Relaxed structures from a DFT study of Ga on Ge's site at the Lomer edge dislocation in Ge (Fd-3m)

They can include metastable forms and reference structures, such as a clean host or a free molecule. Learned potentials proposed many of the starting structures, and made any amorphous part.

The defect in the dipole's cell (GaGe559, charge +1), relaxed in r2SCAN:
560
Lattice="19.962 -20.1924 -2.0262 19.9653 20.1924 1.9898 0 0 16.0607" pbc="T T T"
Ge 20.049 -18.037 -0.019
Ge 22.153 -16.592 -0.023
Ge 18.174 -16.546 -0.02
Ge 20.499 -12.27 -0.022
Ge 24.503 -12.274 -0.023
Ge 16.598 -12.208 -0.018
Ge 12.661 -12.083 -0.015
Ge 10.645 -10.764 -0.009
Ge 14.671 -10.765 -0.016
Ge 18.57 -10.79 -0.019
Ge 22.505 -10.817 -0.025
Ge 26.567 -10.848 -0.026
Ge 8.639 -6.776 -0.006
Ge 12.638 -6.776 -0.013
Ge 16.521 -6.609 -0.017
Ge 20.401 -6.486 -0.025
Ge 24.437 -6.445 -0.029
Ge 28.569 -6.302 -0.039
Ge 32.651 -6.304 -0.041
Ge 10.639 -5.482 -0.008
Ge 6.771 -5.271 -0.006
Ge 14.51 -5.27 -0.011
Ge 18.362 -5.054 -0.02
Ge 22.345 -5.027 -0.025
Ge 34.808 -4.952 -0.038
Ge 26.411 -4.95 -0.032
Ge 30.61 -4.749 -0.043
Ge 9.392 -1.317 -0.009
Ge 11.885 -1.318 -0.007
Ge 5.633 -0.825 -0.003
Ge 15.643 -0.824 -0.016
Ge 1.603 -0.747 -0.001
Ge 19.681 -0.746 -0.02
Ge 23.729 -0.69 -0.026
Ge 37.491 -0.691 -0.038
Ge 27.827 -0.547 -0.03
Ge 33.399 -0.547 -0.035
Ge 19.68 -19.443 1.988
Ge 22.338 -15.16 1.986
Ge 18.364 -15.129 1.988
Ge 20.4 -13.696 1.985
Ge 24.425 -13.739 1.984
Ge 16.526 -13.578 1.99
Ge 10.64 -9.427 1.997
Ge 14.667 -9.424 1.991
Ge 18.571 -9.396 1.988
Ge 22.509 -9.365 1.982
Ge 26.577 -9.339 1.979
Ge 30.608 -9.331 1.977
Ge 8.624 -8.108 2.002
Ge 12.66 -8.107 1.996
Ge 16.598 -7.98 1.991
Ge 20.499 -7.913 1.985
Ge 24.508 -7.913 1.98
Ge 28.586 -7.817 1.974
Ge 10.638 -4.18 1.999
Ge 6.862 -3.909 2.002
Ge 14.414 -3.909 1.995
Ge 18.167 -3.638 1.986
Ge 22.159 -3.594 1.981
Ge 26.278 -3.49 1.977
Ge 34.945 -3.493 1.973
Ge 30.613 -3.245 1.978
Ge 8.865 -2.606 1.998
Ge 12.412 -2.606 2.002
Ge 5.185 -2.222 2.004
Ge 16.094 -2.22 1.993
Ge 20.053 -2.152 1.989
Ge 24.08 -2.106 1.984
Ge 37.141 -2.107 1.97
Ge 28.248 -1.962 1.978
Ge 32.976 -1.963 1.973
Ge 8.273 1.969 2.002
Ge 13.007 1.968 1.996
Ge 4.106 2.11 2.005
Ge 17.177 2.108 1.992
Ge 21.202 2.153 1.988
Ge 25.155 2.223 1.986
Ge 36.069 2.226 1.973
Ge 28.84 2.608 1.974
Ge 32.386 2.608 1.978
Ge 10.639 3.241 1.998
Ge 6.302 3.496 2.001
Ge 14.979 3.493 1.997
Ge 19.097 3.596 1.995
Ge 23.085 3.641 1.993
Ge 26.838 3.91 1.982
Ge 34.389 3.911 1.975
Ge 30.614 4.183 1.979
Ge 8.622 7.831 1.999
Ge 12.667 7.83 1.997
Ge 16.747 7.916 1.997
Ge 20.753 7.917 1.992
Ge 24.653 7.981 1.986
Ge 28.59 8.108 1.981
Ge 10.644 9.344 1.992
Ge 14.682 9.342 1.996
Ge 18.745 9.369 1.994
Ge 22.681 9.398 1.989
Ge 26.584 9.426 1.987
Ge 24.725 13.581 1.987
Ge 16.819 13.743 1.992
Ge 20.85 13.701 1.991
Ge 22.888 15.134 1.989
Ge 18.91 15.161 1.99
Ge 20.048 -18.038 3.997
Ge 22.151 -16.594 3.992
Ge 18.173 -16.547 3.993
Ge 20.499 -12.27 3.994
Ge 24.506 -12.27 3.99
Ge 16.599 -12.207 3.998
Ge 12.661 -12.082 4.001
Ge 10.645 -10.764 4.006
Ge 14.671 -10.764 3.999
Ge 18.571 -10.79 3.996
Ge 22.506 -10.817 3.991
Ge 26.572 -10.842 3.989
Ge 8.639 -6.777 4.009
Ge 12.638 -6.776 4.003
Ge 16.521 -6.609 3.998
Ge 20.401 -6.486 3.991
Ge 24.436 -6.447 3.988
Ge 28.564 -6.305 3.988
Ge 32.657 -6.307 3.985
Ge 10.639 -5.482 4.007
Ge 6.771 -5.271 4.009
Ge 14.51 -5.27 4.004
Ge 18.362 -5.054 3.996
Ge 22.344 -5.027 3.991
Ge 34.811 -4.952 3.983
Ge 26.408 -4.949 3.988
Ge 30.61 -4.768 3.986
Ge 9.392 -1.317 4.006
Ge 11.885 -1.318 4.008
Ge 5.633 -0.825 4.012
Ge 15.643 -0.825 3.999
Ge 1.602 -0.747 4.014
Ge 19.681 -0.746 3.995
Ge 23.729 -0.69 3.991
Ge 37.491 -0.691 3.979
Ge 27.836 -0.551 3.988
Ge 33.39 -0.552 3.982
Ge 7.861 0.552 4.01
Ge 13.417 0.552 4.004
Ge 3.758 0.692 4.013
Ge 17.525 0.691 4.001
Ge 21.574 0.747 3.998
Ge 25.611 0.828 3.993
Ge 35.617 0.829 3.979
Ge 29.367 1.32 3.983
Ge 31.861 1.319 3.986
Ge 10.642 4.777 4.006
Ge 6.437 4.958 4.009
Ge 14.848 4.956 4.004
Ge 18.911 5.029 4.002
Ge 22.888 5.058 3.997
Ge 26.741 5.271 3.989
Ge 34.48 5.273 3.983
Ge 30.612 5.486 3.985
Ge 8.592 6.312 4.006
Ge 12.691 6.31 4.004
Ge 16.822 6.449 4.005
Ge 20.852 6.491 4.001
Ge 24.73 6.611 3.995
Ge 28.613 6.778 3.99
Ge 32.613 6.779 3.984
Ge 14.677 10.85 4.002
Ge 18.744 10.822 4.001
Ge 22.68 10.793 3.996
Ge 26.58 10.766 3.993
Ge 24.653 12.21 3.995
Ge 16.744 12.275 4
Ge 20.752 12.274 3.998
Ge 12.668 12.374 3.997
Ge 19.094 16.594 3.999
Ge 23.077 16.551 3.998
Ge 21.199 18.038 3.996
Ge 19.679 -19.445 6.004
Ge 22.338 -15.16 6
Ge 18.362 -15.132 6.003
Ge 20.399 -13.698 6.001
Ge 24.425 -13.739 5.996
Ge 16.526 -13.579 6.005
Ge 10.64 -9.427 6.013
Ge 14.667 -9.424 6.006
Ge 18.571 -9.396 6.003
Ge 22.509 -9.365 5.998
Ge 26.577 -9.34 5.998
Ge 30.608 -9.331 5.997
Ge 8.624 -8.108 6.017
Ge 12.66 -8.107 6.011
Ge 16.598 -7.98 6.007
Ge 20.499 -7.914 6.001
Ge 24.509 -7.913 5.998
Ge 28.586 -7.817 6.002
Ge 10.638 -4.18 6.014
Ge 6.862 -3.909 6.017
Ge 14.414 -3.909 6.011
Ge 18.167 -3.637 6.001
Ge 22.159 -3.594 5.998
Ge 26.278 -3.49 5.998
Ge 34.945 -3.493 5.994
Ge 30.614 -3.244 5.993
Ge 8.865 -2.606 6.013
Ge 12.412 -2.606 6.017
Ge 5.185 -2.222 6.02
Ge 16.094 -2.22 6.009
Ge 20.053 -2.152 6.005
Ge 24.08 -2.105 6.001
Ge 37.141 -2.107 5.988
Ge 28.248 -1.962 5.999
Ge 32.976 -1.963 5.993
Ge 8.273 1.969 6.017
Ge 13.007 1.968 6.011
Ge 4.106 2.11 6.02
Ge 17.177 2.108 6.007
Ge 21.202 2.152 6.004
Ge 25.155 2.223 5.999
Ge 36.068 2.226 5.986
Ge 28.84 2.608 5.991
Ge 32.386 2.608 5.995
Ge 10.639 3.241 6.014
Ge 6.302 3.495 6.016
Ge 14.979 3.492 6.012
Ge 19.098 3.595 6.01
Ge 23.085 3.641 6.006
Ge 26.838 3.91 5.997
Ge 34.389 3.911 5.99
Ge 30.614 4.183 5.993
Ge 8.622 7.831 6.014
Ge 12.667 7.829 6.012
Ge 16.744 7.918 6.011
Ge 20.753 7.917 6.008
Ge 24.653 7.981 6.001
Ge 28.59 8.109 5.997
Ge 10.644 9.342 6.013
Ge 14.678 9.347 6.011
Ge 18.744 9.37 6.01
Ge 22.681 9.399 6.004
Ge 26.584 9.426 6.002
Ge 24.725 13.581 6.002
Ge 16.821 13.741 6.01
Ge 20.85 13.701 6.007
Ge 22.888 15.134 6.004
Ge 18.91 15.161 6.006
Ge 20.049 -18.037 8.012
Ge 22.152 -16.592 8.007
Ge 18.171 -16.549 8.01
Ge 20.498 -12.271 8.009
Ge 24.503 -12.274 8.003
Ge 16.598 -12.208 8.013
Ge 12.661 -12.083 8.016
Ge 10.645 -10.765 8.021
Ge 14.671 -10.765 8.014
Ge 18.57 -10.79 8.011
Ge 22.505 -10.818 8.006
Ge 26.567 -10.848 8.003
Ge 8.639 -6.776 8.024
Ge 12.638 -6.776 8.018
Ge 16.521 -6.609 8.013
Ge 20.401 -6.486 8.007
Ge 24.437 -6.445 8.006
Ge 28.569 -6.302 8.015
Ge 32.651 -6.304 8.011
Ge 10.639 -5.482 8.022
Ge 6.771 -5.271 8.025
Ge 14.51 -5.27 8.019
Ge 18.362 -5.054 8.011
Ge 22.345 -5.027 8.008
Ge 34.808 -4.952 8.004
Ge 26.411 -4.95 8.009
Ge 30.61 -4.748 8.014
Ge 9.392 -1.317 8.021
Ge 11.885 -1.318 8.024
Ge 5.633 -0.825 8.027
Ge 15.643 -0.825 8.015
Ge 1.603 -0.747 8.03
Ge 19.681 -0.746 8.011
Ge 23.73 -0.69 8.009
Ge 37.491 -0.691 7.997
Ge 27.828 -0.547 8.007
Ge 33.398 -0.547 8.001
Ge 7.861 0.552 8.025
Ge 13.417 0.552 8.019
Ge 3.758 0.692 8.028
Ge 17.525 0.691 8.016
Ge 21.574 0.746 8.013
Ge 25.609 0.829 8.005
Ge 35.618 0.831 7.992
Ge 29.367 1.318 7.999
Ge 31.861 1.318 8.001
Ge 10.642 4.777 8.021
Ge 6.437 4.958 8.024
Ge 14.848 4.955 8.019
Ge 18.911 5.029 8.015
Ge 22.89 5.055 8.013
Ge 26.741 5.27 8.004
Ge 34.48 5.272 7.999
Ge 30.611 5.484 8.001
Ge 8.592 6.312 8.022
Ge 12.691 6.31 8.02
Ge 16.822 6.449 8.018
Ge 20.853 6.489 8.016
Ge 24.731 6.61 8.01
Ge 28.613 6.777 8.005
Ge 32.613 6.778 7.999
Ge 18.744 10.822 8.017
Ge 22.68 10.793 8.012
Ge 26.58 10.766 8.009
Ge 14.677 10.85 8.02
Ge 24.653 12.21 8.01
Ge 16.744 12.276 8.019
Ge 20.752 12.274 8.014
Ge 12.668 12.374 8.025
Ge 19.094 16.594 8.016
Ge 23.077 16.551 8.013
Ge 21.199 18.038 8.011
Ge 19.678 -19.445 10.018
Ge 22.339 -15.159 10.016
Ge 18.363 -15.132 10.018
Ge 20.399 -13.698 10.016
Ge 24.426 -13.738 10.013
Ge 16.526 -13.579 10.02
Ge 10.64 -9.427 10.027
Ge 14.666 -9.424 10.021
Ge 18.57 -9.396 10.018
Ge 22.508 -9.364 10.013
Ge 26.575 -9.344 10.006
Ge 30.608 -9.321 10.012
Ge 8.624 -8.108 10.032
Ge 12.66 -8.107 10.026
Ge 16.597 -7.98 10.022
Ge 20.497 -7.914 10.016
Ge 24.508 -7.914 10.014
Ge 28.572 -7.819 10.03
Ge 10.638 -4.18 10.029
Ge 6.862 -3.909 10.032
Ge 14.414 -3.909 10.026
Ge 18.167 -3.637 10.016
Ge 22.16 -3.592 10.014
Ge 26.287 -3.489 10.019
Ge 34.936 -3.491 10.015
Ge 30.614 -3.241 10.035
Ge 8.865 -2.606 10.028
Ge 12.412 -2.606 10.032
Ge 5.185 -2.222 10.035
Ge 16.094 -2.22 10.024
Ge 20.053 -2.152 10.02
Ge 24.085 -2.109 10.017
Ge 37.135 -2.111 10.003
Ge 28.267 -1.965 10
Ge 32.956 -1.966 9.995
Ge 8.273 1.969 10.032
Ge 13.008 1.968 10.026
Ge 4.106 2.11 10.035
Ge 17.177 2.108 10.023
Ge 21.202 2.153 10.019
Ge 25.158 2.218 10.016
Ge 36.065 2.221 10.004
Ge 28.84 2.606 10.006
Ge 32.386 2.607 10.01
Ge 10.639 3.241 10.029
Ge 6.302 3.496 10.031
Ge 14.979 3.493 10.027
Ge 19.098 3.596 10.025
Ge 23.087 3.638 10.022
Ge 26.838 3.909 10.012
Ge 34.389 3.91 10.005
Ge 30.614 4.182 10.009
Ge 8.622 7.831 10.03
Ge 12.667 7.83 10.028
Ge 16.747 7.915 10.024
Ge 20.754 7.917 10.022
Ge 24.653 7.981 10.016
Ge 28.59 8.108 10.012
Ge 10.644 9.344 10.034
Ge 14.682 9.342 10.026
Ge 18.745 9.369 10.025
Ge 22.682 9.398 10.019
Ge 26.584 9.425 10.017
Ge 24.725 13.581 10.018
Ge 16.819 13.743 10.027
Ge 20.85 13.701 10.023
Ge 22.888 15.134 10.02
Ge 18.91 15.161 10.023
Ge 20.049 -18.037 12.026
Ge 22.152 -16.592 12.023
Ge 18.171 -16.549 12.024
Ge 20.499 -12.27 12.024
Ge 24.506 -12.271 12.02
Ge 16.598 -12.208 12.028
Ge 12.661 -12.083 12.031
Ge 10.645 -10.765 12.036
Ge 14.671 -10.765 12.029
Ge 18.571 -10.79 12.026
Ge 22.506 -10.817 12.021
Ge 26.57 -10.843 12.019
Ge 8.639 -6.777 12.039
Ge 12.637 -6.776 12.033
Ge 16.518 -6.609 12.028
Ge 20.395 -6.486 12.022
Ge 24.426 -6.44 12.018
Ge 28.58 -6.287 12.019
Ge 32.64 -6.288 12.016
Ge 10.639 -5.482 12.037
Ge 6.773 -5.271 12.04
Ge 14.508 -5.27 12.034
Ge 18.357 -5.054 12.026
Ge 22.336 -5.029 12.022
Ge 26.41 -4.97 12.019
Ge 34.808 -4.973 12.014
Ga 30.61 -4.772 12.017
Ge 9.392 -1.317 12.036
Ge 11.885 -1.317 12.039
Ge 5.633 -0.825 12.043
Ge 15.643 -0.824 12.03
Ge 1.601 -0.747 12.045
Ge 19.682 -0.746 12.025
Ge 23.732 -0.69 12.022
Ge 37.488 -0.692 12.01
Ge 27.841 -0.562 12.018
Ge 33.384 -0.563 12.013
Ge 7.861 0.553 12.04
Ge 13.417 0.552 12.034
Ge 3.757 0.692 12.043
Ge 17.526 0.691 12.031
Ge 21.576 0.746 12.028
Ge 25.618 0.822 12.024
Ge 35.609 0.823 12.01
Ge 29.367 1.316 12.014
Ge 31.861 1.315 12.017
Ge 10.642 4.777 12.036
Ge 6.437 4.958 12.039
Ge 14.848 4.956 12.034
Ge 18.911 5.03 12.031
Ge 22.89 5.055 12.027
Ge 26.741 5.269 12.019
Ge 34.48 5.272 12.013
Ge 30.612 5.484 12.016
Ge 8.592 6.312 12.038
Ge 12.692 6.31 12.036
Ge 16.821 6.45 12.034
Ge 20.853 6.489 12.031
Ge 24.731 6.61 12.025
Ge 28.613 6.777 12.021
Ge 32.613 6.778 12.014
Ge 14.679 10.846 12.029
Ge 18.745 10.823 12.032
Ge 22.681 10.793 12.026
Ge 26.581 10.766 12.024
Ge 24.654 12.21 12.025
Ge 16.745 12.274 12.035
Ge 20.754 12.273 12.029
Ge 19.093 16.596 12.031
Ge 23.077 16.551 12.028
Ge 21.199 18.038 12.026
Ge 12.681 12.371 12.053
Ge 19.68 -19.444 14.033
Ge 22.339 -15.159 14.031
Ge 18.363 -15.132 14.032
Ge 20.399 -13.698 14.03
Ge 24.426 -13.738 14.028
Ge 16.526 -13.578 14.036
Ge 10.64 -9.427 14.043
Ge 14.666 -9.424 14.036
Ge 18.57 -9.396 14.034
Ge 22.508 -9.364 14.028
Ge 26.575 -9.344 14.032
Ge 30.608 -9.321 14.022
Ge 8.624 -8.108 14.047
Ge 12.66 -8.107 14.042
Ge 16.597 -7.98 14.037
Ge 20.498 -7.914 14.03
Ge 24.508 -7.914 14.024
Ge 28.572 -7.82 14.007
Ge 10.638 -4.18 14.044
Ge 6.862 -3.909 14.047
Ge 14.414 -3.909 14.041
Ge 18.167 -3.637 14.031
Ge 22.16 -3.592 14.027
Ge 26.286 -3.489 14.017
Ge 34.935 -3.492 14.013
Ge 30.613 -3.24 13.997
Ge 8.865 -2.606 14.044
Ge 12.412 -2.606 14.047
Ge 16.094 -2.22 14.039
Ge 20.053 -2.152 14.035
Ge 24.085 -2.109 14.03
Ge 37.135 -2.111 14.016
Ge 28.267 -1.965 14.038
Ge 32.957 -1.966 14.033
Ge 8.273 1.969 14.047
Ge 13.007 1.968 14.042
Ge 17.177 2.108 14.038
Ge 21.202 2.153 14.033
Ge 25.158 2.218 14.028
Ge 36.065 2.221 14.016
Ge 28.84 2.606 14.02
Ge 32.386 2.606 14.024
Ge 10.639 3.241 14.044
Ge 6.302 3.496 14.046
Ge 14.979 3.493 14.043
Ge 19.098 3.596 14.04
Ge 23.088 3.638 14.036
Ge 26.838 3.909 14.028
Ge 34.389 3.91 14.021
Ge 30.614 4.182 14.024
Ge 8.622 7.832 14.045
Ge 12.666 7.831 14.042
Ge 16.745 7.918 14.041
Ge 20.753 7.917 14.037
Ge 24.653 7.981 14.031
Ge 28.59 8.108 14.027
Ge 10.644 9.344 14.043
Ge 14.68 9.346 14.041
Ge 18.745 9.369 14.04
Ge 22.681 9.398 14.034
Ge 26.584 9.425 14.032
Ge 24.728 13.581 14.033
Ge 16.83 13.747 14.04
Ge 20.856 13.702 14.037
Ge 22.892 15.134 14.035
Ge 18.917 15.16 14.037
Ge 5.185 -2.222 14.05
Ge 4.106 2.11 14.05
Ge 13.417 0.552 16.05
Ge 17.525 0.691 16.047
Ge 21.574 0.746 16.043
Ge 25.609 0.83 16.042
Ge 35.618 0.831 16.029
Ge 29.367 1.318 16.029
Ge 31.861 1.317 16.032
Ge 14.848 4.956 16.05
Ge 18.911 5.03 16.046
Ge 22.89 5.055 16.042
Ge 26.741 5.27 16.034
Ge 34.48 5.272 16.028
Ge 30.612 5.484 16.03
Ge 12.692 6.31 16.049
Ge 16.821 6.45 16.049
Ge 20.853 6.489 16.046
Ge 24.73 6.611 16.04
Ge 28.613 6.777 16.036
Ge 32.613 6.778 16.029
Ge 18.745 10.823 16.047
Ge 22.681 10.793 16.042
Ge 26.581 10.766 16.039
Ge 24.653 12.21 16.04
Ge 16.745 12.274 16.045
Ge 20.754 12.273 16.044
Ge 12.68 12.372 16.03
Ge 19.093 16.596 16.044
Ge 23.077 16.551 16.043
Ge 21.199 18.038 16.042
Ge 7.861 0.553 16.055
Ge 3.758 0.692 16.058
Ge 10.642 4.777 16.052
Ge 6.437 4.958 16.054
Ge 8.592 6.312 16.052
Ge 14.679 10.846 16.053
